Relaxed structures: P61 In2Se3(10-10) on P21/c LaVO4(001)

1 cell of In2Se3(10-10) on 3 of LaVO4(001), with [1-210] along [010]; the film is strained by +4.2% and +0.8% in the plane and −1.3% along its normal. The learned potential PET-MAD placed the film on the substrate, for up to three pairs of terminations. DFT then relaxed up to 6 Å on each side of the interface, with the rest of the substrate held and the rest of the film rigid, and the same atoms of each slab alone.

The interface (48 In, 36 La, 144 O, 72 Se and 36 V atoms), relaxed in r2SCAN+rVV10:
336
Lattice="0 7.2579 0 -20.1211 0 0 0 0 57.6" pbc="T T F"
O -16.322 4.621 6.599
O -9.615 4.621 6.599
O -2.908 4.621 6.599
O -16.767 1.456 7.191
O -10.059 1.456 7.191
O -3.353 1.456 7.191
O -18.678 6.176 7.269
O -11.97 6.176 7.269
O -5.263 6.176 7.269
V -17.636 4.872 7.635
V -10.929 4.872 7.635
V -4.222 4.872 7.635
O -18.82 3.582 7.822
O -12.114 3.582 7.822
O -5.407 3.582 7.822
La -14.363 4.83 8.01
La -7.656 4.83 8.01
La -0.949 4.83 8.01
O -14.483 7.222 8.049
O -7.776 7.222 8.049
O -1.069 7.222 8.049
La -18.927 1.166 8.359
V -15.662 1.186 8.393
La -12.22 1.166 8.359
V -8.955 1.186 8.393
La -5.513 1.166 8.359
V -2.248 1.186 8.393
O -14.641 2.527 8.79
O -7.934 2.527 8.79
O -1.227 2.527 8.79
O -16.701 5.187 9.053
O -9.994 5.187 9.053
O -3.287 5.187 9.053
O -16.686 0.877 9.734
O -9.979 0.877 9.734
O -3.272 0.877 9.734
O -19.052 6.583 10.014
O -12.345 6.583 10.014
O -5.638 6.583 10.014
O -14.388 4.795 10.54
O -7.681 4.795 10.54
O -0.974 4.795 10.54
O -19.242 2.116 10.594
O -12.535 2.116 10.594
O -5.827 2.116 10.594
V -13.446 6.089 11.189
V -6.739 6.089 11.189
V -0.032 6.089 11.189
La -16.838 6.136 11.283
La -10.132 6.136 11.283
La -3.425 6.136 11.283
O -16.986 3.654 11.523
O -10.279 3.654 11.523
O -3.572 3.654 11.523
O -14.593 0.034 11.604
O -7.886 0.034 11.604
O -1.179 0.034 11.604
La -14.781 2.502 11.681
La -8.073 2.502 11.681
La -1.366 2.502 11.681
V -18.157 2.448 11.867
V -11.45 2.448 11.867
V -4.743 2.448 11.867
O -17.222 1.128 12.432
O -10.515 1.128 12.432
O -3.808 1.128 12.432
O -19.069 5.652 12.409
O -12.362 5.652 12.409
O -5.655 5.652 12.409
O -19.251 2.857 13.093
O -12.544 2.857 13.093
O -5.837 2.857 13.093
O -14.827 4.401 13.313
O -8.12 4.401 13.313
O -1.413 4.401 13.313
O -15.009 1.606 13.997
O -8.302 1.606 13.997
O -1.595 1.606 13.997
O -16.857 6.13 13.973
O -10.149 6.13 13.973
O -3.443 6.13 13.973
V -15.905 4.827 14.555
V -9.198 4.827 14.555
V -2.491 4.827 14.555
La -19.295 4.766 14.715
La -12.588 4.766 14.715
La -5.881 4.766 14.715
O -17.066 3.611 14.936
O -10.358 3.611 14.936
O -3.652 3.611 14.936
O -19.46 7.24 14.858
O -12.753 7.24 14.858
O -6.046 7.24 14.858
La -17.231 1.137 15.079
La -10.524 1.137 15.079
La -3.817 1.137 15.079
V -13.914 1.198 15.24
V -7.207 1.198 15.24
V -0.5 1.198 15.24
O -19.669 2.501 15.822
O -12.962 2.501 15.822
O -6.255 2.501 15.822
O -14.809 5.235 15.798
O -8.102 5.235 15.798
O -1.395 5.235 15.798
O -14.992 0.772 16.482
O -8.284 0.772 16.482
O -1.577 0.772 16.482
O -17.274 6.486 16.702
O -10.567 6.486 16.702
O -3.86 6.486 16.702
O -17.456 2.023 17.386
O -10.75 2.023 17.386
O -4.042 2.023 17.386
O -19.304 4.757 17.362
O -12.597 4.757 17.362
O -5.89 4.757 17.362
V -18.352 6.06 17.944
V -11.645 6.06 17.944
V -4.938 6.06 17.944
La -15.035 6.121 18.105
La -8.328 6.121 18.105
La -1.621 6.121 18.105
O -15.2 3.647 18.248
O -8.493 3.647 18.248
O -1.786 3.647 18.248
O -19.513 0.018 18.326
O -12.806 0.018 18.326
O -6.099 0.018 18.326
La -19.678 2.492 18.468
La -12.971 2.492 18.468
La -6.264 2.492 18.468
V -16.361 2.431 18.629
V -9.654 2.431 18.629
V -2.947 2.431 18.629
O -15.409 1.128 19.211
O -8.702 1.128 19.211
O -1.995 1.128 19.211
O -17.257 5.652 19.187
O -10.55 5.652 19.187
O -3.843 5.652 19.187
O -17.439 2.857 19.871
O -10.732 2.857 19.871
O -4.025 2.857 19.871
O -19.721 4.401 20.091
O -13.015 4.401 20.091
O -6.307 4.401 20.091
O -19.904 1.606 20.775
O -13.197 1.606 20.775
O -6.49 1.606 20.775
O -15.044 6.13 20.751
O -8.337 6.13 20.751
O -1.63 6.13 20.751
V -14.083 4.828 21.328
V -7.388 4.825 21.329
V -0.676 4.835 21.326
La -4.083 4.749 21.499
La -17.45 4.796 21.487
La -10.732 4.788 21.521
O -17.698 0.017 21.618
O -11.008 0.011 21.62
O -4.258 7.226 21.604
O -15.244 3.612 21.724
O -8.538 3.597 21.702
O -1.821 3.612 21.732
La -15.425 1.135 21.886
La -8.755 1.103 21.881
La -2.051 1.14 21.888
V -18.839 1.223 22.034
V -5.434 1.159 22.017
V -12.156 1.211 22.057
O -6.272 5.237 22.545
O -19.669 5.25 22.545
O -4.473 2.444 22.646
O -12.975 5.222 22.562
O -17.875 2.517 22.665
O -11.233 2.524 22.657
O -13.332 0.727 23.202
O -6.574 0.673 23.17
O -19.941 0.786 23.25
O -8.99 6.187 23.305
O -15.675 6.304 23.332
O -2.114 6.359 23.368
O -8.986 1.787 24.194
O -15.672 1.844 24.346
O -2.241 1.874 24.292
O -4.113 4.681 24.256
O -17.655 4.734 24.415
O -10.966 4.726 24.571
V -3.201 6.061 24.642
O -6.76 3.589 24.74
V -16.65 6.092 24.698
V -9.929 6.097 24.732
La -20.024 6.089 24.789
La -13.259 6.078 24.82
La -6.651 6.098 24.847
O -4.374 0.009 24.929
O -11.146 0.076 24.86
O -13.554 3.602 24.938
O -0.068 3.635 24.914
O -17.826 0.071 24.987
La -17.932 2.45 25.214
La -4.585 2.42 25.284
La -11.076 2.436 25.387
V -7.845 2.398 25.355
V -1.233 2.516 25.502
V -14.619 2.455 25.556
O -6.717 1.216 25.917
O -15.515 5.823 25.916
O -2.12 5.811 25.946
O -8.769 6.012 25.92
O -13.508 1.255 26.191
O -0.123 1.303 26.206
O -8.939 3.022 26.45
O -2.362 3.192 26.537
O -15.81 3.171 26.601
Se -5.5 4.675 27.435
Se -19.298 5.588 27.775
Se -10.54 0.621 27.878
Se -12.943 5.157 27.898
In -3.034 5.3 27.918
In -15.5 4.927 28.047
Se -15.979 0.353 28.132
In -0.52 0.528 28.227
In -13.164 0.5 28.347
Se -3.052 0.59 28.275
Se -6.628 1.505 29.446
In -6.66 4.126 29.739
Se -9.303 4.343 29.665
In -9.336 1.67 29.831
Se -2.297 3.893 29.912
In -19.605 4.304 30.032
In -16.789 1.619 30.173
Se -19.475 1.685 30.212
Se -16.699 4.199 30.227
Se -13.097 2.196 30.277
Se -3.275 0.852 31.654
In -6.169 0.484 31.816
Se -12.743 5.337 31.827
Se -5.694 5.159 31.884
In -2.754 5.571 31.864
In -10.078 5.403 31.954
In -13.605 0.529 32.104
Se -19.956 5.897 32.056
Se -9.117 0.532 32.19
Se -16.259 0.19 32.256
Se -19.2 1.951 33.851
In -3.408 1.884 34.002
Se -6.057 2.039 33.984
Se -10.01 3.767 33.985
Se -15.848 4.464 34.034
In -0.059 4.313 34.094
In -12.877 4.096 34.197
Se -2.71 4.395 34.227
In -16.239 1.891 34.252
Se -13.363 1.55 34.443
Se -6.644 5.295 35.664
Se -2.425 0.474 35.913
Se -9.421 0.639 35.87
In -6.774 0.595 36.044
In -9.502 5.244 36.064
In -19.585 0.803 36.161
In -16.832 5.477 36.181
Se -12.478 5.566 36.313
Se -19.489 5.412 36.36
Se -16.702 0.774 36.558
Se -3.271 4.516 37.778
Se -12.788 1.661 37.988
In -2.804 1.964 38.019
In -6.144 4.168 37.959
In -10.133 1.749 38.128
Se -5.762 1.597 38.184
Se -20.036 2.298 38.241
Se -16.145 4.005 38.233
In -13.485 4.174 38.223
Se -9.109 4.093 38.368
Se -19.2 5.58 40.01
Se -10.01 0.138 40.144
Se -6.057 5.668 40.142
Se -15.848 0.835 40.193
In -3.408 5.513 40.16
In -0.059 0.684 40.253
In -12.877 0.467 40.355
Se -2.71 0.767 40.386
In -16.239 5.52 40.41
Se -13.363 5.179 40.602
Se -6.644 1.666 41.823
Se -9.421 4.268 42.029
Se -2.425 4.103 42.071
In -9.502 1.615 42.222
In -6.774 4.224 42.203
In -16.832 1.848 42.34
In -19.585 4.432 42.32
Se -19.489 1.783 42.518
Se -12.478 1.937 42.471
Se -16.702 4.403 42.717
Se -3.271 0.887 43.937
In -6.144 0.539 44.117
Se -12.788 5.29 44.146
In -2.804 5.593 44.177
Se -5.762 5.226 44.342
In -10.133 5.378 44.286
Se -16.145 0.376 44.391
In -13.485 0.545 44.382
Se -20.036 5.927 44.399
Se -9.109 0.463 44.527
Se -19.149 2 46.198
Se -10.071 3.681 46.235
In -3.428 1.878 46.301
Se -6.103 1.962 46.32
Se -15.793 4.495 46.384
In -12.937 4.088 46.482
Se -2.697 4.39 46.547
In -0.018 4.36 46.455
In -16.277 1.924 46.574
Se -13.373 1.532 46.782
Se -6.786 5.091 47.717
Se -9.479 0.54 48.051
In -6.783 0.348 48.269
Se -2.5 0.572 48.257
In -9.546 5.147 48.318
In -19.452 0.921 48.582
In -16.758 5.473 48.597
Se -12.424 5.393 48.705
Se -19.43 5.511 48.681
Se -16.647 0.813 48.903
In -2.402 2.534 49.939
In -6.119 3.722 49.859
In -10.267 1.941 50.038
In -13.691 3.658 50.114
Se -6.006 1.227 50.48
Se -20.102 2.292 50.647
Se -8.927 4.046 50.636
Se -3.787 4.544 50.601
Se -16.052 4.174 50.712
Se -12.549 1.575 51.019

The strained slab of P61 In2Se3(10-10) alone (48 In and 72 Se atoms), relaxed in r2SCAN+rVV10:
120
Lattice="0 7.2579 0 -20.1211 0 0 0 0 38.4" pbc="T T F"
Se -2.492 0.858 7.356
Se -6.002 5.548 7.694
Se -18.998 5.645 7.745
Se -10.066 0.171 7.757
Se -13.875 5.183 7.758
Se -16.083 1.216 7.881
In -0.217 0.494 8.345
In -3.64 6.052 8.274
In -16.197 5.995 8.526
In -12.483 7.167 8.461
Se -6.586 1.643 9.486
Se -9.386 4.204 9.717
Se -2.371 4.325 9.691
In -9.392 1.536 9.81
In -6.709 4.242 9.8
Se -12.609 1.885 10.116
In -16.824 2.108 10.097
In -19.609 4.558 10.07
Se -19.532 1.912 10.314
Se -16.845 4.617 10.668
Se -3.307 0.931 11.606
In -6.227 0.533 11.814
Se -12.797 5.333 11.834
In -10.115 5.363 11.938
In -2.883 5.633 11.909
Se -5.747 5.223 12.013
Se -16.202 0.489 12.06
In -13.525 0.591 12.087
Se 0.001 6.031 12.147
Se -9.108 0.463 12.194
Se -19.224 1.979 13.862
In -3.432 1.912 14.013
Se -6.08 2.067 13.995
Se -10.033 3.795 13.996
Se -15.871 4.492 14.045
In -0.082 4.341 14.105
In -12.9 4.124 14.208
Se -2.733 4.423 14.238
In -16.262 1.919 14.263
Se -13.386 1.578 14.454
Se -6.667 5.323 15.675
Se -2.448 0.502 15.924
Se -9.444 0.667 15.882
In -6.797 0.623 16.055
In -9.526 5.272 16.075
In -19.608 0.831 16.172
In -16.855 5.505 16.192
Se -12.502 5.594 16.324
Se -19.512 5.44 16.371
Se -16.726 0.802 16.569
Se -3.294 4.544 17.789
Se -12.811 1.689 17.999
In -2.827 1.992 18.03
In -6.168 4.196 17.97
In -10.157 1.777 18.139
Se -5.785 1.625 18.195
Se -16.169 4.033 18.244
In -13.508 4.202 18.235
Se -20.06 2.326 18.252
Se -9.132 4.12 18.38
Se -19.224 5.608 20.021
Se -10.033 0.166 20.155
Se -15.871 0.863 20.204
In -3.432 5.541 20.172
Se -6.08 5.696 20.153
In -0.082 0.712 20.264
In -12.9 0.495 20.366
Se -2.733 0.795 20.396
In -16.262 5.548 20.421
Se -13.386 5.207 20.613
Se -6.667 1.694 21.834
Se -9.444 4.296 22.04
Se -2.448 4.131 22.082
In -9.526 1.643 22.233
In -6.797 4.252 22.214
In -19.608 4.46 22.331
In -16.855 1.876 22.351
Se -19.512 1.811 22.529
Se -12.502 1.965 22.482
Se -16.726 4.431 22.728
Se -3.294 0.915 23.948
In -6.168 0.567 24.128
Se -12.811 5.318 24.157
In -2.827 5.621 24.188
In -10.157 5.406 24.297
Se -16.169 0.404 24.402
In -13.508 0.573 24.393
Se -5.785 5.254 24.353
Se -20.06 5.955 24.41
Se -9.132 0.491 24.538
Se -19.172 2.028 26.209
Se -10.094 3.709 26.246
In -3.451 1.906 26.312
Se -6.126 1.99 26.331
Se -15.816 4.523 26.395
In -12.96 4.116 26.494
In -0.042 4.388 26.466
In -16.3 1.952 26.585
Se -2.72 4.418 26.558
Se -13.396 1.56 26.793
Se -6.809 5.119 27.728
Se -9.503 0.569 28.062
In -6.807 0.376 28.28
Se -2.523 0.6 28.268
In -9.569 5.175 28.329
In -19.475 0.949 28.593
In -16.782 5.501 28.608
Se -12.448 5.421 28.716
Se -19.453 5.538 28.692
Se -16.67 0.841 28.914
In -2.425 2.562 29.95
In -6.143 3.75 29.87
In -10.29 1.969 30.049
In -13.715 3.686 30.125
Se -6.029 1.255 30.491
Se -8.951 4.074 30.647
Se -3.81 4.572 30.611
Se -0.004 2.32 30.658
Se -16.076 4.202 30.724
Se -12.572 1.603 31.03

The interface (48 In, 36 La, 144 O, 72 Se and 36 V atoms), relaxed in r2SCAN+rVV10:
336
Lattice="0 7.2579 0 -20.1211 0 0 0 0 60.48" pbc="T T F"
O -16.322 4.621 7.32
O -9.615 4.621 7.32
O -2.908 4.621 7.32
O -16.767 1.456 7.913
O -10.059 1.456 7.913
O -3.353 1.456 7.913
O -18.678 6.176 7.991
O -11.97 6.176 7.991
O -5.263 6.176 7.991
V -17.636 4.872 8.356
V -10.929 4.872 8.356
V -4.222 4.872 8.356
O -18.82 3.582 8.543
O -12.114 3.582 8.543
O -5.407 3.582 8.543
La -14.363 4.83 8.731
La -7.656 4.83 8.731
La -0.949 4.83 8.731
O -14.483 7.222 8.771
O -7.776 7.222 8.771
O -1.069 7.222 8.771
La -18.927 1.166 9.08
V -15.662 1.186 9.115
La -12.22 1.166 9.08
V -8.955 1.186 9.115
La -5.513 1.166 9.08
V -2.248 1.186 9.115
O -14.641 2.527 9.512
O -7.934 2.527 9.512
O -1.227 2.527 9.512
O -16.701 5.187 9.774
O -9.994 5.187 9.774
O -3.287 5.187 9.774
O -16.686 0.877 10.456
O -9.979 0.877 10.456
O -3.272 0.877 10.456
O -19.052 6.583 10.735
O -12.345 6.583 10.735
O -5.638 6.583 10.735
O -19.242 2.116 11.315
O -12.535 2.116 11.315
O -5.827 2.116 11.315
O -14.388 4.795 11.262
O -7.681 4.795 11.262
O -0.974 4.795 11.262
V -13.446 6.089 11.911
V -6.739 6.089 11.911
V -0.032 6.089 11.911
La -16.838 6.136 12.004
La -10.132 6.136 12.004
La -3.425 6.136 12.004
O -16.986 3.654 12.245
O -10.279 3.654 12.245
O -3.572 3.654 12.245
O -14.593 0.034 12.326
O -7.886 0.034 12.326
O -1.179 0.034 12.326
La -14.781 2.502 12.403
La -8.073 2.502 12.403
La -1.366 2.502 12.403
V -18.157 2.448 12.589
V -11.45 2.448 12.589
V -4.743 2.448 12.589
O -19.069 5.652 13.13
O -12.362 5.652 13.13
O -5.655 5.652 13.13
O -17.222 1.128 13.154
O -10.515 1.128 13.154
O -3.808 1.128 13.154
O -19.251 2.857 13.814
O -12.544 2.857 13.814
O -5.837 2.857 13.814
O -14.827 4.401 14.034
O -8.12 4.401 14.034
O -1.413 4.401 14.034
O -15.009 1.606 14.718
O -8.302 1.606 14.718
O -1.595 1.606 14.718
O -16.857 6.13 14.694
O -10.149 6.13 14.694
O -3.443 6.13 14.694
V -15.905 4.827 15.276
V -9.198 4.827 15.276
V -2.491 4.827 15.276
La -19.295 4.766 15.437
La -12.588 4.766 15.437
La -5.881 4.766 15.437
O -19.46 7.24 15.58
O -12.753 7.24 15.58
O -6.046 7.24 15.58
O -17.066 3.611 15.658
O -10.358 3.611 15.658
O -3.652 3.611 15.658
La -17.231 1.137 15.801
La -10.524 1.137 15.801
La -3.817 1.137 15.801
V -13.914 1.198 15.962
V -7.207 1.198 15.962
V -0.5 1.198 15.962
O -19.669 2.501 16.544
O -12.962 2.501 16.544
O -6.255 2.501 16.544
O -14.809 5.235 16.52
O -8.102 5.235 16.52
O -1.395 5.235 16.52
O -14.992 0.772 17.204
O -8.284 0.772 17.204
O -1.577 0.772 17.204
O -17.274 6.486 17.424
O -10.567 6.486 17.424
O -3.86 6.486 17.424
O -17.456 2.023 18.108
O -10.75 2.023 18.108
O -4.042 2.023 18.108
O -19.304 4.757 18.084
O -12.597 4.757 18.084
O -5.89 4.757 18.084
V -18.352 6.06 18.666
V -11.645 6.06 18.666
V -4.938 6.06 18.666
La -15.035 6.121 18.826
La -8.328 6.121 18.826
La -1.621 6.121 18.826
O -19.513 0.018 19.047
O -12.806 0.018 19.047
O -6.099 0.018 19.047
O -15.2 3.647 18.969
O -8.493 3.647 18.969
O -1.786 3.647 18.969
La -19.678 2.492 19.19
La -12.971 2.492 19.19
La -6.264 2.492 19.19
V -16.361 2.431 19.351
V -9.654 2.431 19.351
V -2.947 2.431 19.351
O -15.409 1.128 19.933
O -8.702 1.128 19.933
O -1.995 1.128 19.933
O -17.257 5.652 19.909
O -10.55 5.652 19.909
O -3.843 5.652 19.909
O -17.439 2.857 20.593
O -10.732 2.857 20.593
O -4.025 2.857 20.593
O -19.721 4.401 20.813
O -13.015 4.401 20.813
O -6.307 4.401 20.813
O -19.904 1.606 21.497
O -13.197 1.606 21.497
O -6.49 1.606 21.497
O -15.044 6.13 21.473
O -8.337 6.13 21.473
O -1.63 6.13 21.473
V -14.098 4.816 22.05
V -7.38 4.836 22.041
V -0.669 4.824 22.049
La -17.439 4.774 22.244
La -10.79 4.758 22.218
La -4.027 4.798 22.205
O -17.698 7.249 22.328
O -10.97 7.237 22.314
O -4.257 0.032 22.379
O -15.255 3.592 22.415
O -8.528 3.619 22.438
O -1.83 3.608 22.421
La -15.445 1.088 22.601
La -8.747 1.141 22.56
La -2.01 1.135 22.657
V -12.147 1.16 22.74
V -18.849 1.19 22.753
V -5.411 1.249 22.758
O -6.226 5.246 23.245
O -19.691 5.169 23.315
O -13 5.204 23.288
O -17.94 2.499 23.403
O -11.233 2.474 23.376
O -4.464 2.542 23.394
O -19.991 0.674 23.9
O -13.282 0.65 23.888
O -6.541 0.793 23.939
O -8.841 6.369 24.034
O -15.698 6.211 24.08
O -2.187 6.334 24.166
O -15.676 1.814 24.9
O -8.986 1.953 24.907
O -10.85 4.716 24.949
O -2.197 2.105 25.072
O -17.639 4.665 25.299
O -4.199 4.766 25.274
V -9.903 6.085 25.327
La -6.544 6.126 25.43
V -16.602 6.031 25.518
O -11.048 0.061 25.624
O -6.741 3.623 25.573
La -19.989 6.049 25.562
La -13.314 6.082 25.6
V -3.163 6.126 25.555
O -13.548 3.603 25.663
O -17.799 0.002 25.787
O -4.33 0.144 25.788
La -11.329 2.466 25.965
La -17.858 2.375 26.052
V -7.914 2.505 26.099
La -4.471 2.49 26.076
V -14.621 2.336 26.165
O -0.011 3.639 26.165
V -1.122 2.334 26.396
O -0.072 1.038 26.63
O -13.462 1.151 26.629
O -8.774 5.813 26.573
O -6.87 1.225 26.721
O -15.436 5.907 26.696
O -2.029 5.906 26.743
O -8.997 3.163 27.23
O -15.824 2.742 27.269
O -2.252 2.526 27.696
Se -11.844 4.801 28.174
Se -6.301 5.466 28.349
In -9.225 4.982 28.589
Se -9.535 0.463 28.732
In -7.026 0.66 28.854
Se -4.929 1.86 29.529
In -1.723 2.564 29.867
Se -19.329 2.263 30.009
Se -2.81 4.928 29.955
Se -15.931 4.712 30.085
Se -12.641 1.93 30.34
In -13.412 4.494 30.303
In -5.437 4.21 30.432
In -10.091 1.93 30.813
Se -8.522 3.948 30.826
Se -19.01 5.856 32.141
Se -2.301 1.267 32.211
In -19.746 1.079 32.289
Se -15.745 1.069 32.334
Se -5.633 5.963 32.322
In -2.908 5.989 32.333
In -16.028 5.661 32.454
Se -9.673 0.198 32.587
In -13.044 0.767 32.649
Se -13.059 5.44 32.709
Se -6.386 1.988 33.974
Se -2.167 4.425 34.222
Se -9.164 4.59 34.18
In -9.245 1.937 34.374
In -6.517 4.546 34.354
In -16.574 2.17 34.491
In -19.328 4.754 34.471
Se -12.221 2.259 34.623
Se -19.231 2.105 34.67
Se -16.445 4.725 34.868
Se -3.014 1.209 36.088
In -5.887 0.861 36.269
Se -12.53 5.612 36.298
In -2.546 5.915 36.329
In -9.876 5.7 36.438
Se -15.888 0.698 36.543
In -13.227 0.867 36.533
Se -5.505 5.548 36.494
Se -19.779 6.249 36.551
Se -8.851 0.785 36.678
Se -18.943 2.273 38.319
In -3.151 2.206 38.47
Se -5.799 2.361 38.452
Se -9.752 4.089 38.454
Se -15.59 4.786 38.503
In -19.923 4.635 38.562
In -15.982 2.213 38.72
In -12.619 4.418 38.665
Se -2.453 4.717 38.695
Se -13.105 1.872 38.912
Se -6.386 5.617 40.133
Se -9.164 0.961 40.339
Se -2.167 0.796 40.381
In -6.517 0.917 40.513
In -9.245 5.566 40.532
In -19.328 1.125 40.63
In -16.574 5.799 40.65
Se -19.231 5.734 40.828
Se -12.221 5.888 40.781
Se -16.445 1.096 41.027
Se -3.014 4.837 42.247
In -5.887 4.489 42.427
Se -12.53 1.983 42.456
In -2.546 2.286 42.487
In -9.876 2.071 42.596
Se -5.505 1.919 42.652
Se -19.779 2.62 42.709
Se -15.888 4.327 42.701
In -13.227 4.496 42.692
Se -8.851 4.414 42.837
Se -18.943 5.902 44.478
Se -9.752 0.46 44.612
In -3.151 5.835 44.629
Se -5.799 5.99 44.611
In -19.923 1.006 44.721
Se -15.59 1.157 44.661
In -12.619 0.789 44.824
Se -2.453 1.089 44.854
In -15.982 5.842 44.879
Se -13.105 5.501 45.07
Se -6.386 1.988 46.291
Se -2.167 4.425 46.539
Se -9.164 4.59 46.497
In -9.245 1.937 46.691
In -6.517 4.546 46.671
In -16.574 2.17 46.808
In -19.328 4.754 46.788
Se -12.221 2.259 46.94
Se -19.231 2.105 46.987
Se -16.445 4.725 47.185
Se -2.91 1.122 48.442
Se -12.475 5.539 48.474
In -3.018 5.803 48.575
In -5.777 1.057 48.66
In -13.178 0.766 48.813
Se -5.704 5.635 48.838
In -9.767 5.766 48.757
Se -19.568 6.368 48.774
Se -15.842 0.746 48.895
Se -8.957 0.909 49.031
Se -18.755 2.506 50.272
In -12.003 4.033 50.569
In -20.119 4.677 50.563
In -3.2 2.034 50.9
In -15.989 2.44 50.936
Se -2.538 4.657 50.873
Se -5.753 2.037 51.003
Se -9.58 4.442 50.97
Se -13.126 1.821 51.206
Se -15.085 4.856 51.189
In -16.899 6.199 52.173
In -19.587 1.148 52.303
Se -19.301 5.753 52.842
Se -1.849 1.41 53.032
Se -16.813 1.295 53.181

The strained slab of P61 In2Se3(10-10) alone (48 In and 72 Se atoms), relaxed in r2SCAN+rVV10:
120
Lattice="0 7.2579 0 -20.1211 0 0 0 0 38.4" pbc="T T F"
Se -6.756 5.466 6.604
Se -11.901 5.304 6.723
Se -9.255 1.003 6.933
In -9.529 5.607 7.466
In -6.857 0.564 7.617
Se -5.039 1.894 8.608
Se -3.052 4.909 8.564
Se -19.595 2.304 8.815
In -5.953 4.305 8.848
Se -15.802 4.712 8.766
Se -12.596 2.088 8.902
In -13.251 4.716 8.87
In -10.06 2.073 9.22
In -1.895 2.723 9.207
Se -8.705 4.254 9.508
Se -19.012 5.828 10.747
Se -15.762 1.112 10.936
Se -5.757 5.999 10.879
Se -9.469 0.382 10.993
In -19.802 0.973 11.023
In -3.091 5.969 10.952
In -15.828 5.689 11.109
In -13.081 0.947 11.2
Se -2.39 1.199 11.286
Se -12.951 5.628 11.326
Se -6.369 2.034 12.589
Se -2.149 4.47 12.838
Se -9.146 4.636 12.796
In -9.227 1.983 12.989
In -6.499 4.591 12.969
In -16.556 2.216 13.106
In -19.31 4.8 13.086
Se -12.203 2.304 13.238
Se -19.213 2.15 13.285
Se -16.427 4.771 13.483
Se -2.996 1.254 14.703
In -5.869 0.906 14.884
Se -12.513 5.658 14.913
In -2.529 5.961 14.944
In -13.209 0.912 15.148
Se -5.487 5.593 15.109
In -9.858 5.746 15.053
Se -15.87 0.743 15.158
Se -19.761 6.295 15.166
Se -8.834 0.831 15.293
Se -18.925 2.318 16.935
In -3.133 2.252 17.085
Se -5.782 2.407 17.067
Se -9.735 4.135 17.069
Se -15.572 4.832 17.118
In -19.905 4.68 17.178
In -15.964 2.258 17.335
In -12.601 4.464 17.28
Se -2.435 4.763 17.311
Se -13.088 1.918 17.527
Se -6.369 5.663 18.748
Se -2.149 0.842 18.996
Se -9.146 1.006 18.954
In -6.499 0.962 19.128
In -9.227 5.612 19.147
In -19.31 1.171 19.245
In -16.556 5.844 19.265
Se -19.213 5.779 19.443
Se -12.203 5.933 19.396
Se -16.427 1.142 19.642
Se -2.996 4.883 20.862
In -5.869 4.535 21.042
Se -12.513 2.029 21.071
In -2.529 2.332 21.102
In -9.858 2.117 21.211
Se -5.487 1.964 21.267
Se -19.761 2.666 21.324
Se -15.87 4.372 21.316
In -13.209 4.541 21.307
Se -8.834 4.46 21.452
Se -18.925 5.947 23.093
Se -9.735 0.506 23.227
In -3.133 5.881 23.244
Se -5.782 6.036 23.226
In -19.905 1.052 23.336
Se -15.572 1.203 23.276
In -12.601 0.835 23.439
Se -2.435 1.134 23.469
In -15.964 5.888 23.494
Se -13.088 5.547 23.685
Se -6.369 2.034 24.906
Se -9.146 4.636 25.113
Se -2.149 4.47 25.154
In -9.227 1.983 25.306
In -6.499 4.591 25.286
In -16.556 2.216 25.423
In -19.31 4.8 25.404
Se -19.213 2.15 25.602
Se -12.203 2.304 25.555
Se -16.427 4.771 25.8
Se -2.892 1.168 27.057
Se -12.457 5.585 27.089
In -3 5.848 27.191
In -5.759 1.103 27.275
In -13.16 0.811 27.428
In -9.749 5.811 27.372
Se -19.551 6.413 27.389
Se -15.824 0.792 27.511
Se -5.687 5.681 27.453
Se -8.939 0.954 27.646
Se -18.738 2.551 28.887
In -11.985 4.078 29.184
In -20.101 4.723 29.178
In -3.182 2.08 29.515
Se -2.521 4.703 29.488
Se -5.735 2.082 29.618
In -15.971 2.486 29.551
Se -9.562 4.487 29.585
Se -13.108 1.867 29.821
Se -15.068 4.902 29.804
In -16.881 6.245 30.788
In -19.569 1.193 30.918
Se -19.284 5.799 31.457
Se -1.831 1.455 31.647
Se -16.795 1.341 31.796
